Relaxed point defects in LaNb7O12 (P21/c)

Each is one defect in a periodic cell, named by the atoms that it adds and removes. Nearby atoms may have rearranged, and its site needn't be the most stable one. Unless it was free, the lattice is the bulk crystal's, which may come from another functional.

O in place of one Nb atom (La4Nb27O49, charge -7), loosely relaxed in r2SCAN:
80
Lattice="0 9.2258 0 -2.5684 0 10.017 10.7973 0 0.005" pbc="T T T"
O 4.53 2.181 0.23
La 2.873 0.211 0.27
Nb 4.507 5.792 0.32
O 0.479 9.181 0.284
Nb 9.041 3.37 0.381
O 9.123 7.059 0.416
O 7.411 2.168 0.913
Nb 7.527 5.7 0.905
Nb 1.408 3.403 1.144
O 1.19 6.904 1.276
Nb 10.366 8.196 1.536
O 5.892 9.225 1.453
O 5.858 4.635 1.726
O -0.434 2.401 1.831
Nb 4.078 3.465 1.85
O 4.021 7.027 1.916
O 8.672 9.197 2.05
O 2.57 2.067 2.239
O 8.728 4.557 2.189
Nb 2.484 5.685 2.335
Nb 7.05 1.132 2.746
O 7.004 6.779 2.764
O 0.894 4.476 2.941
O 0.753 9.145 2.945
Nb 5.474 8.113 3.119
O 5.523 2.466 3.191
O 9.963 7.09 3.212
Nb 9.904 3.524 3.399
O 3.707 4.553 3.635
O 3.696 9.181 3.61
O 8.323 2.43 3.833
Nb 8.159 8.092 3.867
Nb 1.957 1.064 4.126
O 1.933 6.658 4.236
La 5.998 4.701 4.417
O 0.471 2.445 4.575
Nb 5.134 1.167 4.727
O 4.955 6.792 4.745
Nb 0.422 8.031 4.681
O -1.131 4.782 4.883
O -1.291 0.042 5.067
O 3.253 2.334 5.203
Nb 3.094 7.961 5.304
O 7.787 6.718 5.442
La 2.2 4.456 5.647
Nb 7.773 1.158 5.677
O 6.218 2.535 5.795
Nb 6.256 8.078 5.914
Nb 0.085 1.15 6.262
O -0.101 6.795 6.275
O -1.519 2.729 6.379
O 4.488 4.538 6.442
O 4.503 9.163 6.438
Nb 9.094 5.498 6.622
Nb 2.769 1.081 6.856
O 2.774 6.695 6.865
O 7.32 4.637 7.007
O 1.322 2.505 7.22
O 7.264 9.174 7.165
O 8.412 2.173 7.416
Nb 1.209 8.049 7.352
Nb 5.76 3.381 7.746
O 5.713 7.005 7.743
O -0.431 4.654 7.86
O -0.226 0.108 7.978
O 4.084 2.161 8.184
Nb 4.205 5.701 8.191
O 8.678 6.678 8.164
O 2.411 4.63 8.362
O 2.503 9.181 8.56
Nb 6.856 5.687 8.839
O 6.536 1.952 9.006
Nb 0.769 3.523 9.139
O 0.695 7.11 9.267
La 4.752 0.091 9.485
O -0.69 2.202 9.606
Nb -0.795 5.74 9.661
Nb 3.718 3.478 9.783
O 3.762 7.039 9.797
O -2.548 4.533 10.009
